Relaxed structures: Fm-3m DyH2(110) on F-43m ZnS(110)

1 cell of DyH2(110) on 1 of ZnS(110), with [1-10] along [1-10]; the film is strained by +3.9% and +3.9% in the plane and −1.5% along its normal. The learned potential PET-MAD placed the film on the substrate, for up to three pairs of terminations. DFT then relaxed up to 6 Å on each side of the interface, with the rest of the substrate held and the rest of the film rigid, and the same atoms of each slab alone.

The interface (7 Dy, 14 H, 10 S and 10 Zn atoms), relaxed in r2SCAN+rVV10:
41
Lattice="3.7975 0 0 0 5.3705 0 0 0 43.2" pbc="T T F"
S 3.796 4.121 6.848
Zn 1.896 3.067 7.413
Zn 0.002 5.366 8.788
S 1.9 1.343 8.889
S 0.001 4.047 10.746
Zn 1.9 2.696 10.796
Zn 0 0 12.666
S 1.899 1.343 12.666
Zn 1.899 2.685 14.565
S 0 4.028 14.565
Zn 0 0 16.464
S 1.899 1.343 16.464
Zn 1.899 2.685 18.363
S 0 4.028 18.363
S 1.901 1.322 20.226
Zn 0.003 5.36 20.286
Zn 1.905 2.709 22.066
S 0.006 4.032 22.221
S 1.908 1.309 23.908
Zn 0.009 5.147 24.345
Dy 0.011 2.502 25.548
H 1.91 3.651 25.533
H 1.911 1.958 26.857
Dy 1.912 5.133 27.073
H 0.013 0.912 27.317
H 0.013 3.771 27.296
H 1.914 3.745 28.93
H 1.914 1.031 29.01
Dy 0.016 2.354 29.029
H 0.015 1.003 30.777
H 0.017 3.728 30.78
Dy 1.915 5.051 30.779
H 1.915 1.024 32.59
Dy 0.018 2.364 32.576
H 1.915 3.709 32.586
H 0.017 0.967 34.391
H 0.021 3.766 34.396
Dy 1.92 5.05 34.47
Dy 0.028 2.363 36.001
H 1.926 1.138 36.307
H 1.921 3.594 36.31

The strained slab of Fm-3m DyH2(110) alone (7 Dy and 14 H atoms), relaxed in r2SCAN+rVV10:
21
Lattice="3.7975 0 0 0 5.3705 0 0 0 25.6" pbc="T T F"
H 1.927 1.138 7.359
H 1.927 3.623 7.359
Dy 0.028 2.381 7.62
H 0.027 0.97 9.213
H 0.027 3.792 9.213
Dy 1.926 5.066 9.169
H 1.925 1.044 11.014
Dy 0.026 2.381 11.004
H 1.925 3.717 11.014
H 0.024 1.018 12.799
H 0.026 3.743 12.802
Dy 1.923 5.065 12.801
H 1.924 1.038 14.613
Dy 0.026 2.378 14.598
H 1.924 3.723 14.608
H 0.026 0.982 16.413
H 0.029 3.781 16.418
Dy 1.929 5.064 16.492
Dy 0.036 2.377 18.023
H 1.934 1.152 18.329
H 1.93 3.609 18.333
